Relaxed structures: Im-3m W(110) on F-43m ZnTe(110)

4 cells of W(110) on 1 of ZnTe(110), with [1-10] along [1-10]; the film is strained by −3.7% and −3.7% in the plane and +3.0% along its normal. The learned potential PET-MAD placed the film on the substrate, for up to three pairs of terminations. DFT then relaxed up to 6 Å on each side of the interface, with the rest of the substrate held and the rest of the film rigid, and the same atoms of each slab alone.

The interface (Te9W24Zn9), relaxed in r2SCAN+rVV10:
42
Lattice="4.303 0 0 0 6.0853 0 0 0 44.8" pbc="T T F"
Te 2.148 4.4 6.82
Zn 4.298 5.62 7.548
Zn 2.15 3.059 9.081
Te 4.3 1.528 9.186
Te 2.152 4.547 11.289
Zn 0.001 6.075 11.333
Te 0 1.521 13.455
Zn 2.151 3.043 13.455
Zn 0 0 15.607
Te 2.151 4.564 15.607
Te 0 1.521 17.758
Zn 2.151 3.043 17.758
Te 2.141 4.571 19.895
Zn 4.292 6.084 19.914
Zn 2.134 2.981 21.974
Te 4.284 1.495 22.088
Te 2.125 4.484 24.213
Zn 4.294 0.387 24.456
W 2.05 0.203 26.562
W 2.05 3.199 26.61
W 4.201 4.695 26.558
W 4.201 1.715 26.683
W 4.205 0.152 28.86
W 2.052 1.669 28.915
W 4.204 3.206 28.895
W 2.053 4.723 28.863
W 2.052 0.154 31.172
W 4.204 1.675 31.194
W 2.052 3.203 31.182
W 4.204 4.719 31.183
W 4.204 0.154 33.472
W 2.052 1.676 33.472
W 4.204 3.197 33.472
W 2.052 4.718 33.472
W 2.052 0.153 35.76
W 4.203 1.674 35.76
W 2.052 3.195 35.76
W 4.203 4.717 35.76
W 4.201 0.149 37.988
W 2.05 1.671 37.988
W 4.201 3.192 37.988
W 2.05 4.713 37.988

The strained slab of Im-3m W(110) alone (W24), relaxed in r2SCAN+rVV10:
24
Lattice="4.303 0 0 0 6.0853 0 0 0 25.6" pbc="T T F"
W 2.03 0.134 7.106
W 4.181 1.655 7.106
W 2.03 3.177 7.106
W 4.181 4.698 7.106
W 4.181 0.135 9.362
W 2.03 1.657 9.362
W 4.181 3.178 9.362
W 2.03 4.699 9.362
W 2.03 0.136 11.665
W 4.181 1.657 11.665
W 2.03 3.179 11.665
W 4.181 4.7 11.665
W 4.181 0.136 13.949
W 2.03 1.657 13.949
W 4.181 3.179 13.949
W 2.03 4.7 13.949
W 2.03 0.135 16.238
W 4.181 1.656 16.238
W 2.03 3.177 16.238
W 4.181 4.699 16.238
W 4.179 0.131 18.465
W 2.028 1.652 18.465
W 4.179 3.174 18.465
W 2.028 4.695 18.465
